Relaxed structures: amorphous SiO2/HfO2 with an oxide layer of 75% Ho and 25% Ga

Each slab has the added oxide between SiO2 below and HfO2 above. Learned potentials melted, quenched and relaxed it. DFT then relaxed only its middle, for up to 12 steps.

A slab (Ga2Hf24Ho6O108Si24), relaxed in r2SCAN:
164
Lattice="10.5 0 0 0 10.5 0 0 0 29" pbc="T T F"
O 2.17 0.05 5.322
O 4.675 0.869 5.347
O 9.89 1.242 5.281
O 7.197 1.579 5.524
O 4.207 8.718 5.684
O 5.341 3.475 5.802
Si 0.76 0.581 5.975
Si 3.661 10.243 5.952
Si 5.706 1.906 6.067
O 4.379 6.017 6.061
O 2.787 3.875 6.164
Si 8.631 1.666 6.274
Si 4.265 4.461 6.516
Si 4.683 7.5 6.674
O 0.191 9.733 6.681
O 0.354 4.46 6.832
O 1.183 1.843 6.9
O 8.65 3.185 6.864
O 6.298 7.531 6.936
Si 1.56 3.396 7.111
O 8.454 5.859 7.239
O 8.646 0.603 7.517
Si 9.352 4.511 7.467
O 3.704 10.429 7.577
O 5.608 1.663 7.684
Si 7.62 7.162 7.823
O 8.622 8.437 7.82
Si 9.533 9.768 7.824
O 3.813 7.754 8.03
O 4.452 4.374 8.141
Si 4.726 0.668 8.607
O 2.054 3.38 8.656
O 9.582 4.357 9.064
O 2.594 5.825 9.143
Si 3.218 4.337 9.193
O 7.667 6.565 9.374
Si 3.197 7.288 9.402
O 5.471 9.856 9.366
O 9.831 10.052 9.451
O 4.071 1.519 9.77
Si 8.918 5.601 9.948
O 1.895 8.117 9.916
O 10.182 6.57 10.244
O 4.499 7.393 10.408
Si 10.083 0.712 10.636
O 9.105 2.036 10.578
O 1.127 0.998 10.679
Si 5.242 8.907 10.678
O 3.496 4.14 10.781
Si 0.881 7.374 10.978
O 8.307 4.98 11.297
Ho 3.028 0.895 11.483
O 6.564 8.643 11.53
O 3.978 9.414 11.608
O 2.002 6.321 11.697
Si 2.746 4.905 12.006
O 0.244 8.35 12.031
O 9.574 0.284 12.23
Ga 8.519 2.22 12.274
Ho 8.574 8.69 12.353
O 1.766 3.814 12.636
O 7.034 1.347 12.796
Si 8.045 5.229 12.882
O 3.97 5.413 12.982
O 6.461 5.512 13.134
Ho 3.74 7.769 13.098
O 4.434 0.826 13.221
O 8.742 6.603 13.368
O 8.469 3.734 13.464
O 2.017 1.339 13.567
Si 5.717 1.653 13.634
O 5.305 3.21 13.579
Si 5.227 4.774 13.857
Si 1.633 2.862 13.965
O 2.243 9.123 14.105
O 2.136 6.573 14.343
Ho 0.014 0.246 14.399
O 0.097 2.649 14.373
O 8.307 9.367 14.371
O 4.607 8.537 14.943
Si 1.504 7.939 14.972
O 10.486 8.421 15.036
Ho 3.476 0.164 15.123
O 2.525 3.575 15.113
O 5.837 1.134 15.202
O 5.056 5.149 15.398
O 8.814 1.379 15.45
Ho 8.625 7.309 15.539
O 7.91 5.137 15.704
Hf 7.404 0.042 15.754
Hf 9.287 3.509 15.755
O 0.199 4.993 15.893
O 1.503 0.533 16.047
Hf 2.088 5.282 16.078
O 6.779 8.489 16.326
O 1.894 7.573 16.517
Si 5.148 8.405 16.5
Hf 6.397 4.828 16.99
O 4.428 9.789 17.158
O 4.691 7.08 17.309
O 10.33 2.819 17.43
O 7.813 3.318 17.475
O 9.527 7.217 17.528
O 7.106 0.329 17.696
O 5.278 3.198 17.708
O 9.869 10.116 17.672
Hf 0.853 1.09 17.855
O 2.876 4.782 17.886
Hf 0.689 8.299 18.101
Ga 6.444 1.905 18.389
O 7.049 5.891 18.436
O 2.628 1.786 18.561
O 1.881 9.88 18.653
Hf 9.149 3.179 19.142
Hf 3.757 3.375 19.052
Hf 3.768 6.756 19.134
O 1.883 7.09 19.06
Hf 3.744 10.33 19.109
Hf 8.527 10.224 19.246
Hf 8.525 6.901 19.261
O 7.484 8.604 19.372
O 4.943 1.492 19.602
O 7.752 1.73 19.645
O 9.691 5.047 19.638
O 10.289 1.528 19.665
O 4.709 5.062 19.739
O 4.526 8.577 19.671
O 10.026 8.537 19.752
O 3.631 3.304 21.332
O 8.882 3.298 21.328
O 3.624 6.813 21.336
O 8.876 6.808 21.329
O 3.622 10.311 21.333
O 8.872 10.309 21.327
O 0.909 3.305 21.52
O 6.158 3.306 21.52
O 0.902 6.808 21.527
O 6.15 6.809 21.53
O 0.9 10.309 21.527
O 6.15 10.307 21.529
Hf 5.037 1.558 21.816
Hf 10.287 1.558 21.812
Hf 5.042 5.055 21.817
Hf 10.293 5.053 21.811
Hf 5.035 8.559 21.821
Hf 10.287 8.559 21.813
Hf 2.374 3.306 22.915
Hf 7.626 3.303 22.911
Hf 2.373 6.808 22.918
Hf 7.625 6.806 22.914
Hf 2.37 10.309 22.917
Hf 7.623 10.306 22.913
O 1.223 1.561 23.342
O 3.666 1.558 23.29
O 6.475 1.559 23.341
O 8.916 1.553 23.286
O 1.229 5.055 23.341
O 3.669 5.057 23.286
O 6.481 5.054 23.341
O 8.92 5.052 23.279
O 1.223 8.558 23.34
O 3.664 8.563 23.293
O 6.476 8.557 23.344
O 8.916 8.558 23.284

A slab (Ga2Hf24Ho6O108Si24), relaxed in r2SCAN:
164
Lattice="10.5 0 0 0 10.5 0 0 0 29" pbc="T T F"
O 2.688 8.373 5.225
O 8.114 7.74 5.322
O 5.634 8.903 5.265
O 0.233 7.231 5.547
O 8.917 5.226 5.558
O 9.83 2.774 5.77
O 2.514 5.866 5.895
Si 4.132 8.754 5.927
O 1.936 1.716 6.046
O 7.098 3.295 5.974
Si 9.237 6.753 5.985
Si 1.753 7.309 6.073
Si 7.04 8.724 6.069
O 4.581 2.198 6.235
O 4.945 4.82 6.216
Si 8.638 3.799 6.271
O 7.721 10.191 6.288
O 3.812 10.216 6.535
O 10.269 0.332 6.641
Si 0.407 1.832 6.597
Si 5.612 3.394 6.639
Si 3.354 1.25 6.747
Si 3.883 5.871 6.79
O 4.424 7.41 6.815
Si 8.854 0.055 7.401
O 9.16 6.843 7.608
O 6.888 8.104 7.591
O 1.863 7.658 7.692
O 8.757 3.938 7.898
O 0.353 2.418 8.135
O 5.71 3.415 8.243
O 3.043 1.366 8.315
O 8.46 1.379 8.251
O 3.432 5.638 8.345
O 9.001 9.326 8.445
Si 8.254 7.881 8.463
Si 9.342 2.672 8.729
Si 2.546 6.866 8.97
Si 5.711 3.12 9.83
O 3.559 7.857 9.786
Si 3.04 1.524 9.897
O 1.414 6.441 9.983
O 7.993 7.403 9.96
O 4.372 2.357 10.274
O 9.298 2.899 10.319
O 6.861 2.167 10.425
O 1.797 2.307 10.531
O 2.938 0.073 10.611
O 5.906 4.545 10.603
Si 8.204 2.253 11.336
O 0.872 4.531 11.32
Si 3.879 7.615 11.338
O 5.324 6.939 11.444
O 10.138 7.036 11.529
Si 8.589 7.304 11.468
O 8.682 0.719 11.613
Si 1.039 6.126 11.616
Si 6.177 5.637 11.731
Si 1.63 3.237 11.829
O 7.69 6.059 12.09
O 2.662 6.813 12.089
Si 2.858 10.08 12.147
O 4.046 8.964 12.223
O 3.157 3.716 12.345
O 8.241 8.668 12.278
O 7.959 3.023 12.729
O 1.519 9.484 12.827
Si 8.218 10.199 12.764
O 0.877 2.538 13.064
O 3.312 0.763 13.173
O 5.564 5.048 13.178
O 6.712 0.09 13.306
O 0.859 5.92 13.333
Si 4.303 3.876 13.427
O 5.354 2.682 13.638
Ga 5.051 0.893 13.689
O 9.131 10.438 14.123
Ho 0.857 0.619 14.286
Ho 1.954 7.512 14.257
Hf 7.402 3.803 14.505
Ho 0.693 4.248 14.805
O 3.736 4.514 14.788
O 4.103 7.498 14.922
O 9.087 4.402 14.968
Ga 4.874 5.921 15.114
O 5.133 0.446 15.434
Ho 7.348 0.195 15.524
O 1.217 2.226 15.607
O 1.795 9.31 15.685
O 6.46 5.373 15.835
O 7.193 2.374 15.936
O 1.647 5.966 15.861
O 6.481 8.865 16.282
Ho 4.226 9.239 16.267
O 0.08 0.31 17.498
O 0.432 4.162 17.602
O 2.879 0.255 17.694
Ho 1.522 2.209 17.655
O 3.025 4.007 17.718
O 3.075 7.674 17.675
Hf 1.363 9.251 17.735
O 7.762 0.372 17.806
O 8.355 3.974 17.787
Hf 1.697 5.721 17.794
Hf 7.226 5.66 17.813
O 0.49 7.446 17.762
O 8.371 7.376 17.769
Hf 7.02 2.43 18.029
Hf 6.99 8.842 18.169
O 5.923 4.242 18.487
O 5.897 7.033 18.593
O 5.119 9.435 18.648
O 5.228 1.89 18.789
Hf 9.46 0.446 19.232
Hf 4.139 3.79 19.264
Hf 9.719 4.021 19.305
Hf 4.108 7.578 19.334
Hf 3.947 0.456 19.355
O 0.071 2.164 19.374
Hf 9.707 7.399 19.36
O 0.14 9.265 19.499
O 0.366 5.715 19.601
O 3.23 5.727 19.668
O 8.243 5.691 19.75
O 2.884 2.194 19.798
O 8.062 2.183 19.753
O 8.139 9.173 19.825
O 2.871 9.185 19.854
O 4.103 0.445 21.454
O 9.352 0.447 21.453
O 9.349 3.947 21.453
O 4.098 3.955 21.451
O 4.104 7.447 21.451
O 9.352 7.45 21.45
O 1.576 0.449 21.648
O 6.826 0.447 21.645
O 1.573 3.948 21.648
O 6.823 3.948 21.647
O 1.579 7.45 21.642
O 6.828 7.449 21.65
Hf 2.689 2.199 21.937
Hf 7.94 2.199 21.937
Hf 2.691 5.699 21.935
Hf 7.94 5.699 21.936
Hf 2.695 9.199 21.937
Hf 7.944 9.198 21.938
Hf 0.107 0.446 23.036
Hf 5.36 0.446 23.035
Hf 0.103 3.947 23.037
Hf 5.352 3.948 23.034
Hf 0.11 7.448 23.032
Hf 5.357 7.448 23.037
O 4.063 2.204 23.406
O 9.312 2.199 23.41
O 4.06 5.701 23.411
O 9.313 5.701 23.407
O 4.068 9.197 23.411
O 9.319 9.2 23.41
O 1.252 2.197 23.464
O 6.503 2.197 23.46
O 1.253 5.699 23.458
O 6.502 5.697 23.461
O 1.259 9.197 23.46
O 6.509 9.2 23.462

A slab (Ga2Hf24Ho6O108Si24), relaxed in r2SCAN:
164
Lattice="10.5 0 0 0 10.5 0 0 0 29" pbc="T T F"
O 8.064 9.692 5.194
O 6.904 7.275 5.436
O 8.141 2.042 5.636
O 1.685 6.778 5.705
O 9.667 7.594 5.71
O 1.143 9.414 5.699
O 4.306 6.373 5.832
Si 8.178 8.204 5.899
O 1.596 1.596 6.013
O 2.412 4.269 6.073
Si 8.206 0.493 6.189
Si 0.683 7.931 6.233
O 10.346 3.455 6.388
Si 2.838 5.842 6.359
Si 5.647 7.048 6.488
Si 0.858 0.258 6.581
Si 1.409 3.101 6.646
O 9.749 0.4 6.703
Si 8.802 3.103 6.712
O 8.108 4.556 6.887
O 5.395 8.51 7.217
O 6.993 0.261 7.284
O 7.948 8.412 7.52
O 6.148 6.028 7.636
O 0.767 7.976 7.863
O 2.857 6.079 7.953
Si 6.639 9.309 7.952
O 8.52 2.298 8.109
O 1.36 10.481 8.104
O 1.627 2.932 8.233
Si 7.375 5.182 8.204
O 0.45 5.425 8.39
Si 1.924 4.834 8.745
O 8.448 6.037 8.998
Si 0.899 9.18 8.954
O 6.852 3.969 9.138
Si 7.512 2.467 9.406
O 6.52 9.254 9.532
Si 9.865 5.579 9.569
O 2.345 8.902 9.66
O 3.813 0.651 9.774
O 6.248 1.533 9.833
O 9.961 4.085 10.177
O 10.41 9.072 10.216
O 2.22 5.1 10.301
Si 4.739 1.784 10.482
O 4.448 3.327 10.517
Si 3.282 9.81 10.571
O 8.38 2.259 10.801
O 10.077 6.564 10.785
O 6.22 6.85 10.889
Si 6.03 8.433 10.864
O 4.465 8.846 11.05
Si 0.178 7.919 11.374
Si 9.323 3.41 11.47
Ho 5.559 4.903 11.588
Si 2.363 5.914 11.73
O 1.682 7.405 11.776
O 2.471 10.391 11.886
O 4.667 1.184 12.112
O 6.767 9.125 12.139
O 8.465 4.509 12.256
O 3.845 5.904 12.274
O 10.443 2.792 12.49
O 9.838 8.384 12.634
Ho 6.823 0.775 12.842
O 2.512 2.456 12.759
O 1.464 5 12.774
Si 3.181 0.967 12.883
O 6.479 3.093 12.926
Si 1.316 3.447 13.152
O 8.995 0.378 13.351
Si 7.493 4.178 13.601
O 6.658 5.574 13.68
Si 9.533 9.412 13.849
Ho 6.618 7.771 13.948
O 3.091 0.475 14.413
O 0.41 9.654 14.642
O 6.284 10.402 14.569
O 1.015 3.426 14.74
Ho 9.719 1.892 14.818
O 8.423 3.592 14.753
O 8.45 8.624 14.761
O 2.716 7.983 15.725
Hf 2.015 9.856 15.783
Ho 2.114 5.937 15.888
O 6.122 8.096 15.938
O 3.397 4.187 15.967
Ga 7.197 9.76 16.036
O 8.564 0.699 16.127
Ga 2.098 2.804 16.22
O 0.947 1.236 16.3
Ho 4.636 7.922 17.486
O 3.288 10.004 17.481
O 1.03 3.531 17.572
O 3.31 6.111 17.627
O 0.692 6.252 17.61
O 0.642 9.444 17.634
O 3.288 2.382 17.674
O 5.828 5.885 17.681
O 8.53 9.319 17.667
O 6.014 10.011 17.656
Hf 9.682 0.662 17.81
O 5.854 2.624 17.811
O 8.974 2.674 17.849
O 8.644 6.129 17.75
Hf 4.528 4.362 17.891
Hf 4.637 0.947 18.219
Hf 9.8 4.473 18.183
Hf 9.753 7.79 18.2
Hf 7.091 6.092 19.238
Hf 2.007 9.702 19.241
O 8.335 0.772 19.348
Hf 7.294 2.63 19.267
Hf 1.952 2.679 19.289
Hf 2.052 6.232 19.271
O 3.05 8.003 19.312
Hf 7.181 9.533 19.315
O 3.126 4.382 19.418
O 0.586 0.996 19.481
O 8.312 4.396 19.576
O 5.828 7.915 19.569
O 3.151 0.886 19.662
O 5.804 4.363 19.726
O 8.364 7.822 19.651
O 0.561 7.858 19.741
O 5.864 0.891 19.809
O 0.545 4.468 19.781
O 1.704 2.656 21.384
O 6.96 2.653 21.393
O 6.96 6.146 21.389
O 1.709 6.152 21.384
O 1.704 9.65 21.384
O 6.954 9.656 21.391
O 4.43 2.652 21.578
O 9.68 2.657 21.589
O 4.432 6.152 21.586
O 9.681 6.156 21.581
O 4.428 9.655 21.586
O 9.674 9.653 21.576
Hf 0.29 0.903 21.864
Hf 5.545 0.905 21.875
Hf 0.295 4.407 21.87
Hf 5.547 4.402 21.872
Hf 0.294 7.906 21.866
Hf 5.543 7.904 21.872
Hf 2.957 2.652 22.968
Hf 8.208 2.654 22.979
Hf 2.956 6.152 22.972
Hf 8.21 6.153 22.974
Hf 2.954 9.652 22.971
Hf 8.208 9.652 22.973
O 1.657 0.903 23.337
O 1.659 4.408 23.347
O 1.661 7.905 23.341
O 6.913 7.902 23.343
O 4.099 0.907 23.396
O 6.91 0.907 23.352
O 9.352 0.898 23.392
O 4.101 4.398 23.391
O 6.911 4.402 23.35
O 9.354 4.408 23.397
O 4.102 7.902 23.397
O 9.355 7.905 23.394

A slab (Ga2Hf24Ho6O108Si24), relaxed in r2SCAN:
164
Lattice="10.5 0 0 0 10.5 0 0 0 29" pbc="T T F"
O 3.106 8.949 5.21
O 0.48 10.253 5.239
O 5.95 8.423 5.362
O 4.925 0.256 5.691
O 8.492 9.428 5.798
O 8.967 1.576 5.94
Si 4.584 9.181 5.888
Si 1.683 9.349 5.933
O 7.892 6.78 6.036
Si 9.61 0.079 6.118
Si 7.364 8.308 6.206
O 0.907 7.991 6.327
O 6.48 2.259 6.454
O 8.209 4.13 6.63
O 10.202 5.732 6.749
Si 5.309 1.259 6.895
Si 8.014 2.541 6.862
Si 8.597 5.654 6.98
O 2.145 10.183 7.245
O 3.987 2.076 7.263
Si 0.682 6.831 7.405
O 4.511 8.769 7.482
O 10.131 0.107 7.675
O 2.105 6.207 7.777
O 7.072 8.589 7.789
Si 1.116 0.447 8.238
O 5.833 0.377 8.158
O 1.533 2.036 8.223
O 8.243 2.182 8.434
Si 5.747 9.278 8.428
Si 3.064 2.583 8.461
O 3.358 4.165 8.529
O 8.265 6.064 8.53
O 0.012 7.313 8.81
Si 2.675 5.5 9.096
Si 9.065 7.004 9.687
O 1.171 10.276 9.698
O 10.098 3.442 9.789
O 3.796 6.369 9.841
Si 8.963 2.303 9.869
O 3.557 2.14 9.975
O 5.615 8.944 9.983
O 1.534 5.114 10.172
O 9.477 0.877 10.487
O 9.457 8.694 10.531
O 7.584 7.227 10.579
Si 10.383 10.031 10.636
Si 0.096 4.64 10.775
O 9.639 5.954 10.817
O 7.889 2.849 10.931
Si 6.346 8.069 11.138
O 2.533 8.207 11.202
Si 3.576 6.984 11.311
Si 3.977 2.302 11.54
O 5.467 3.219 11.739
O 5.127 7.162 11.816
O 4.235 0.812 12.057
Si 7.032 3.087 12.22
O 0.518 9.786 12.16
O 0.172 4.156 12.293
O 6.852 8.858 12.427
O 3.052 5.965 12.455
Si 1.655 8.597 12.537
O 3.131 3.222 12.556
Ho 8.987 8.225 12.789
O 0.675 7.366 12.947
O 7.389 4.471 13.039
O 7.093 1.863 13.261
Ho 4.644 4.772 13.265
Ga 3.8 0.065 13.623
Ho 1.318 5.272 13.606
O 2.794 9.033 13.59
O 7.669 6.841 14.008
O 8.24 10.036 14.049
Si 7.014 0.635 14.265
Si 8.02 5.309 14.398
O 5.566 10.402 14.364
Ho 5.971 8.137 14.608
O 5 6.283 14.685
O 2.836 0.976 14.817
O 9.664 5.655 14.812
O 3.257 4.333 14.996
O 9.892 8.372 15.213
O 1.442 6.559 15.513
Hf 2.451 2.627 15.601
O 7.417 4.466 15.593
Si 10.376 6.882 15.74
O 7.526 1.105 15.765
O 0.653 3.244 15.834
Hf 8.767 9.887 16.053
Ho 3.545 6.26 16.244
O 4.337 8.329 16.187
O 7.312 8.723 16.518
Ho 7.637 2.973 17.124
O 10.142 6.972 17.368
O 9.527 1.787 17.487
O 2.561 2.252 17.608
O 5.117 5.242 17.702
O 5.581 2.528 17.827
O 2.275 4.755 17.838
Hf 0.38 3.327 17.87
O 9.241 4.436 17.874
Hf 3.985 9.104 17.919
O 9.516 9.708 17.924
O 2.137 10.058 17.861
O 5.664 10.287 17.923
O 2.567 7.51 18.254
Hf 4.009 3.598 18.368
Hf 0.698 8.63 18.384
Ga 6.921 8.802 18.41
O 7.685 7.167 18.927
O 5.275 7.864 18.919
Hf 9.29 0.807 19.309
O 7.632 1.956 19.295
Hf 9.227 5.912 19.255
Hf 2.295 0.929 19.423
Hf 5.798 1.109 19.4
Hf 5.913 6.037 19.371
O 0.55 2.011 19.471
Hf 2.053 5.968 19.466
O 3.961 2.189 19.809
O 0.496 4.683 19.779
O 0.402 7.228 19.757
O 7.498 9.965 19.8
O 7.491 4.845 19.873
O 3.966 5.013 19.918
O 0.576 9.989 19.907
O 3.899 10.107 19.864
O 2.24 0.708 21.515
O 5.741 0.707 21.519
O 9.241 0.708 21.518
O 2.242 5.96 21.524
O 5.741 5.955 21.521
O 9.244 5.96 21.521
O 2.244 3.432 21.714
O 5.743 3.429 21.715
O 9.244 3.432 21.718
O 2.244 8.68 21.717
O 5.744 8.679 21.713
O 9.242 8.68 21.715
Hf 0.493 4.547 22.006
Hf 3.994 4.546 22.004
Hf 7.494 4.544 22.003
Hf 0.492 9.795 22
Hf 3.995 9.793 21.999
Hf 7.494 9.795 22.002
Hf 2.243 1.957 23.101
Hf 5.742 1.957 23.105
Hf 9.243 1.957 23.104
Hf 2.242 7.209 23.109
Hf 5.743 7.208 23.105
Hf 9.242 7.208 23.106
O 0.493 0.662 23.471
O 3.993 0.661 23.469
O 7.494 0.661 23.476
O 0.496 3.102 23.528
O 3.993 3.103 23.529
O 7.492 3.102 23.53
O 0.492 5.913 23.48
O 3.994 5.912 23.477
O 7.493 5.912 23.475
O 0.492 8.356 23.528
O 3.994 8.354 23.529
O 7.491 8.353 23.529

A slab (Ga2Hf24Ho6O108Si24), relaxed in r2SCAN:
164
Lattice="10.5 0 0 0 10.5 0 0 0 29" pbc="T T F"
O 5.563 3.87 5.181
O 8.309 4.967 5.195
O 2.836 3.386 5.415
O 0.028 6.51 5.455
O 0.514 9.245 5.571
O 0.252 3.848 5.679
O 1.137 1.319 5.873
Si 7.028 4.199 5.883
Si 9.777 5.136 5.917
O 6.629 0.207 6.076
O 9.182 0.542 6.095
O 7.637 2.713 6.091
Si 4.324 3.213 6.057
O 4.456 1.588 6.186
Si 1.472 2.885 6.152
O 4.326 9.26 6.235
Si 0.607 7.782 6.285
Si 0.201 0.11 6.406
Si 5.103 0.162 6.628
Si 7.81 1.194 6.591
O 2.194 7.564 6.603
O 6.644 5.121 7.178
Si 3.623 8.075 7.174
O 4.559 6.758 7.387
O 4.365 4.037 7.48
O 9.522 5.233 7.504
O 10.154 7.907 7.608
O 1.792 2.909 7.743
Si 5.218 5.362 7.946
O 0.399 10.289 8.027
O 5.194 0.178 8.235
O 7.838 1.337 8.193
O 3.38 8.829 8.599
Si 10.381 8.952 8.84
Si 1.708 3.652 9.134
Si 9.15 4.97 9.097
O 2.525 5.025 9.304
Si 4.333 9.909 9.346
O 7.94 3.888 9.355
O 8.975 9.684 9.474
Si 8.541 0.784 9.564
O 0.097 3.998 9.587
O 5.119 5.236 9.556
O 3.393 0.535 9.95
O 9.919 1.565 10.042
O 0.839 8.516 10.058
O 1.883 2.451 10.178
O 9.164 6.113 10.185
Si 3.724 5.407 10.405
O 5.203 9.117 10.438
O 7.466 1.465 10.605
Si 7.496 3.121 10.8
Si 10.288 2.879 10.908
O 3.823 6.893 10.933
Si 2.451 1.171 11.052
O 1.204 0.198 11.496
Si 1.417 9.066 11.505
O 8.933 3.416 11.601
O 3.207 4.505 11.64
Si 4.406 8.257 11.599
O 6.388 3.67 11.754
O 2.999 9.047 11.793
O 0.788 3.203 12.129
O 3.29 1.682 12.285
Ho 9.272 6.189 12.508
Si 1.927 4.269 12.635
O 0.728 8.119 12.627
O 1.039 5.624 12.824
O 5.317 8.139 12.864
O 8.023 7.504 13.644
Si 3.466 2.216 13.819
Si 1.336 7.024 13.799
O 2.564 3.571 13.906
Ho 6.718 3.576 14.014
O 8.574 4.903 13.989
Ga 6.649 8.652 14.006
O 2.871 7.01 14.086
O 4.997 2.243 14.2
O 6.885 10.411 14.457
O 2.877 1.097 14.81
O 6.127 5.408 14.915
O 0.18 6.994 14.88
Ga 7.792 6.221 15.102
O 10.439 9.986 15.389
Ho 4.259 6.245 15.602
Ho 4.971 0.235 15.665
Ho 8.545 0.512 15.742
O 6.023 8.209 15.668
O 7.304 2.432 15.771
Hf 1.656 0.077 16.045
O 3.261 9.334 16.043
O 3.467 4.384 16.12
O 8.266 6.914 16.732
Ho 10.365 7.881 16.913
O 1.327 1.609 17.309
O 4.972 1.767 17.291
O 1.93 6.956 17.36
O 8.354 9.545 17.366
O 8.899 1.591 17.6
O 4.889 7.043 17.598
Hf 6.932 2.982 17.72
Hf 3.483 3.315 17.719
O 8.659 4.185 17.71
Hf 6.744 8.251 17.652
O 5.177 9.685 17.705
O 5.374 4.292 17.788
O 1.438 9.503 17.774
O 1.51 4.154 17.873
Hf 3.283 8.353 18.014
Hf 10.359 3.02 18.169
O 10.241 6.751 18.8
Hf 1.594 5.777 19.093
O 6.941 6.851 19.117
Hf 8.608 0.238 19.187
Hf 5.032 0.569 19.169
O 3.25 1.619 19.176
O 6.827 1.583 19.16
Hf 8.581 5.61 19.188
Hf 5.126 5.715 19.228
Hf 1.512 0.456 19.251
O 3.445 4.393 19.524
O 3.302 6.91 19.519
O 10.426 1.69 19.61
O 6.912 9.543 19.592
O 3.331 9.634 19.624
O 6.917 4.349 19.694
O 10.296 4.384 19.715
O 10.262 9.652 19.664
O 1.592 0.269 21.294
O 5.097 0.267 21.293
O 8.595 0.271 21.294
O 1.601 5.519 21.307
O 5.1 5.519 21.307
O 8.603 5.524 21.313
O 1.596 2.993 21.499
O 5.099 2.992 21.496
O 8.599 2.996 21.502
O 1.601 8.24 21.491
O 5.099 8.238 21.492
O 8.6 8.242 21.5
Hf 3.349 4.108 21.788
Hf 6.848 4.11 21.793
Hf 10.349 4.11 21.795
Hf 3.35 9.356 21.774
Hf 6.848 9.355 21.778
Hf 10.351 9.358 21.776
Hf 1.595 1.518 22.882
Hf 5.097 1.518 22.881
Hf 8.596 1.518 22.883
Hf 1.602 6.773 22.889
Hf 5.1 6.771 22.89
Hf 8.602 6.775 22.896
O 3.347 0.225 23.245
O 6.846 0.223 23.25
O 10.344 0.223 23.251
O 3.347 2.665 23.311
O 6.846 2.665 23.315
O 10.346 2.664 23.316
O 3.352 5.476 23.262
O 6.85 5.476 23.268
O 10.357 5.477 23.271
O 3.35 7.921 23.31
O 6.848 7.919 23.311
O 10.354 7.921 23.309

A slab (Ga2Hf24Ho6O108Si24), relaxed in r2SCAN:
164
Lattice="10.5 0 0 0 10.5 0 0 0 29" pbc="T T F"
O 8.124 0.929 5.22
O 9.106 3.44 5.421
O 7.974 6.078 5.364
O 7.489 8.835 5.437
O 5.513 0.102 5.533
O 0.269 1.223 5.492
Si 9.298 1.867 5.858
Si 7.098 10.354 5.882
O 2.879 0.58 6.032
O 4.642 2.486 6.125
Si 8.251 4.642 6.143
Si 7.268 7.373 6.118
O 5.643 7.14 6.157
O 6.774 4.021 6.342
O 1.047 9.253 6.297
Si 1.318 0.357 6.413
Si 4.408 0.924 6.417
O 4.247 4.987 6.379
O 2.831 7.26 6.476
Si 5.257 3.793 6.811
Si 4.265 6.544 6.8
Si 1.547 7.996 7.203
O 7.22 0.104 7.494
O 9.171 1.807 7.478
O 9.016 5.047 7.532
O 0.276 7.023 7.486
O 8.074 7.434 7.551
O 1.049 0.831 7.95
O 4.71 0.629 8.007
Si 9.333 6.546 8.106
O 5.75 8.758 8.31
O 5.366 3.629 8.424
O 4.401 6.579 8.422
Si 6.03 10.327 8.547
Si 10.263 1.562 8.631
O 2.059 8.61 8.611
O 2.837 3.448 8.984
O 0.166 3.001 9.304
Si 5.156 7.625 9.436
O 1.176 5.367 9.497
O 9.476 0.625 9.703
Si 4.321 3.672 9.741
O 9.463 6.62 9.704
Si 1.534 3.809 9.771
O 6.723 0.125 9.971
Si 2.417 8.73 10.161
O 3.973 8.339 10.346
O 6.266 6.998 10.43
Si 8.07 0.852 10.53
Si 0.451 6.425 10.478
O 4.625 2.344 10.63
O 7.803 2.46 10.567
Ho 8.859 4.308 10.596
O 4.127 4.902 10.75
O 2.034 10.167 10.772
O 1.384 7.647 10.868
O 1.676 3.541 11.345
O 10.381 5.626 11.716
O 8.274 0.476 12.096
Si 4.534 2.064 12.249
O 9.769 3.035 12.194
Ga 6.608 6.404 12.176
Si 2.269 0.178 12.32
O 7.643 4.749 12.263
O 3.797 0.624 12.424
O 1.226 1.355 12.725
Si 0.831 2.944 12.671
O 6.02 1.935 12.825
Ho 3.056 5.02 12.828
Hf 7.848 2.459 12.858
O 3.774 3.155 13.105
O 7.797 7.463 13.115
O 2.069 9.357 13.217
O 5.13 6.128 13.257
Ho 9.616 6.294 13.631
O 1.167 4.008 13.788
O 10.162 8.463 13.853
O 1.422 6.727 14.017
Ho 8.232 9.542 13.97
Si 1.245 8.377 14.184
O 8.328 1.598 14.512
Si 5.014 6.257 14.889
O 3.561 5.546 15.101
O 6.425 9.921 15.33
O 8.919 5.579 15.499
O 5.066 7.73 15.462
O 6.23 5.443 15.683
O 1.85 8.492 15.674
O 9.02 9.862 15.95
Hf 7.239 1.088 16.102
O 5.733 2.263 16.072
Hf 2.035 6.434 16.167
Si 7.65 6.011 16.342
O 7.569 7.537 16.882
Hf 5.742 8.854 16.963
O 3.336 7.167 17.399
O 1.019 5.307 17.544
Ho 5.735 3.699 17.585
O 0.377 7.755 17.61
O 7.878 2.358 17.655
O 4.23 10.029 17.707
O 7.652 5.113 17.752
Hf 9.332 9.171 17.77
O 7.259 10.195 17.799
O 0.464 10.438 17.823
O 3.789 4.619 17.893
Ho 2.207 9.065 17.924
O 0.529 2.819 17.954
Hf 9.295 3.626 18.339
Ga 2.144 3.832 18.352
O 5.663 7.503 18.744
O 2.6 2.166 19.044
O 5.65 2.157 19.081
Hf 3.904 6.256 19.218
Hf 4.154 0.828 19.338
Hf 0.629 1.196 19.318
Hf 0.487 6.532 19.287
O 9.022 7.571 19.275
Hf 7.454 1.027 19.375
Hf 7.324 6.517 19.359
O 2.22 7.528 19.584
O 9.252 2.299 19.749
O 9.364 5.057 19.744
O 9.19 10.28 19.66
O 2.125 5.002 19.831
O 5.751 5.136 19.766
O 2.259 10.326 19.794
O 5.827 10.281 19.921
O 0.493 0.952 21.441
O 3.993 0.96 21.438
O 7.493 0.96 21.44
O 0.497 6.202 21.445
O 3.994 6.211 21.442
O 7.493 6.212 21.445
O 0.495 3.677 21.635
O 3.994 3.685 21.638
O 7.497 3.686 21.633
O 0.494 8.926 21.626
O 3.995 8.933 21.64
O 7.493 8.933 21.638
Hf 2.244 4.798 21.927
Hf 5.745 4.802 21.923
Hf 9.248 4.8 21.927
Hf 2.243 10.047 21.919
Hf 9.245 10.049 21.92
Hf 5.743 10.05 21.925
Hf 0.493 2.209 23.026
Hf 3.993 2.212 23.023
Hf 7.494 2.216 23.022
Hf 0.494 7.464 23.024
Hf 3.993 7.462 23.029
Hf 7.493 7.465 23.029
O 2.243 0.917 23.391
O 5.741 0.922 23.394
O 9.243 0.919 23.393
O 5.746 3.362 23.448
O 2.247 6.169 23.399
O 5.742 6.171 23.397
O 9.244 6.171 23.398
O 9.248 8.613 23.449
O 2.242 3.359 23.456
O 9.244 3.361 23.453
O 2.239 8.611 23.45
O 5.744 8.613 23.457
